Relaxed crystal structures

Cs3TlCl4 (Pm-3m), relaxed in r2SCAN:
{"group": "Pm-3m", "cell": {"a": 6.872}, "sites": [["Tl", "1a", 0, 0, 0], ["Cs", "3c", 0, 0.5, 0.5], ["Cl", "3d", 0.5, 0, 0], ["Cl", "1b", 0.5, 0.5, 0.5]]}

Cs3TlCl4 (R3m), relaxed in r2SCAN:
{"group": "R3m", "cell": {"a": 9.837, "c": 11.811}, "sites": [["Cs", "9b", 0.1643, 0.8357, 0], ["Tl", "3a", 0, 0, 0.6654], ["Cl", "3a", 0, 0, 0.172], ["Cl", "9b", 0.1892, 0.8108, 0.4747]]}

CsTlCl2 (Pm), relaxed in r2SCAN:
{"group": "Pm", "cell": {"a": 4.422, "b": 5.097, "c": 6.587, "beta": 103.46}, "sites": [["Tl", "1a", 0, 0, 0], ["Cs", "1b", 0.7005, 0.5, 0.5298], ["Cl", "1b", 0.4113, 0.5, 0.9887], ["Cl", "1a", 1.1719, 0, 0.445]]}

RbTlCl2 (Amm2), relaxed in r2SCAN:
{"group": "Amm2", "cell": {"a": 4.999, "b": 4.192, "c": 12.255}, "sites": [["Rb", "2a", 0, 0, 0], ["Tl", "2b", 0.5, 0, 0.2342], ["Cl", "2a", 0, 0, 0.7308], ["Cl", "2b", 0.5, 0, 0.471]]}

Cs3TlCl4 (Fmm2), relaxed in r2SCAN:
{"group": "Fmm2", "cell": {"a": 9.845, "b": 13.628, "c": 9.755}, "sites": [["Cs", "4a", 0, 0, 0], ["Cs", "8b", 0.25, 0.25, 0.2401], ["Tl", "4a", 0, 0, 0.4937], ["Cl", "8c", 0, 0.2397, 0.4898], ["Cl", "8d", 0.2186, 0, 0.2815]]}
